Relaxed crystal structures

LiYF4 (I41/amd), relaxed in r2SCAN:
{"group": "I4_1/amd", "origin": 2, "cell": {"a": 6.95, "c": 6.528}, "sites": [["Y", "4a", 0, 0.75, 0.125], ["Li", "4b", 0, 0.25, 0.375], ["F", "16h", 0, 0.0657, 0.1771]]}

LiYMgF6 (P312), relaxed in r2SCAN:
{"group": "P312", "cell": {"a": 5.073, "c": 4.836}, "sites": [["Y", "1a", 0, 0, 0], ["Mg", "1d", "1/3", "2/3", 0.5], ["Li", "1f", "2/3", "1/3", 0.5], ["F", "6l", 0.3436, 0.994, 0.2712]]}

YCuF4 (P4/nbm), relaxed in r2SCAN:
{"group": "P4/nbm", "origin": 1, "cell": {"a": 5.319, "c": 5.538}, "sites": [["Y", "2a", 0, 0, 0], ["Cu", "2d", 0, 0.5, 0.5], ["F", "8m", 0.1834, 0.6834, 0.2134]]}
